Relaxed crystal structures

Ba4Fe2Se4I5 (I4/m), relaxed in r2SCAN:
{"group": "I4/m", "cell": {"a": 14.199, "c": 5.226}, "sites": [["Ba", "8h", 0.0624, 0.2439, 0], ["Fe", "4d", 0, 0.5, 0.25], ["Se", "8h", 0.106, 0.5934, 0], ["I", "2a", 0, 0, 0], ["I", "8h", 0.2996, 0.3694, 0]]}

BaFeF4 (Cmc21), relaxed in HSE06:
{"group": "Cmc2_1", "cell": {"a": 4.27, "b": 15.081, "c": 5.796}, "sites": [["Ba", "4a", 0, 0.1536, 0], ["Fe", "4a", 0, 0.4142, 0.0408], ["F", "4a", 0, 0.0841, 0.553], ["F", "4a", 0, 0.3032, 0.2375], ["F", "4a", 0, 0.3291, 0.7662], ["F", "4a", 0, 0.4681, 0.3913]]}

Ba3Fe3SbSi2O14 (P321), relaxed in r2SCAN:
{"group": "P321", "cell": {"a": 8.556, "c": 5.257}, "sites": [["Ba", "3e", 0.4363, 0, 0], ["Fe", "3f", 0.7502, 0, 0.5], ["Sb", "1a", 0, 0, 0], ["Si", "2d", "1/3", "2/3", 0.5197], ["O", "2d", "1/3", "2/3", 0.2158], ["O", "6g", 0.1013, 0.2168, 0.2219], ["O", "6g", 0.1783, 0.7044, 0.6433]]}
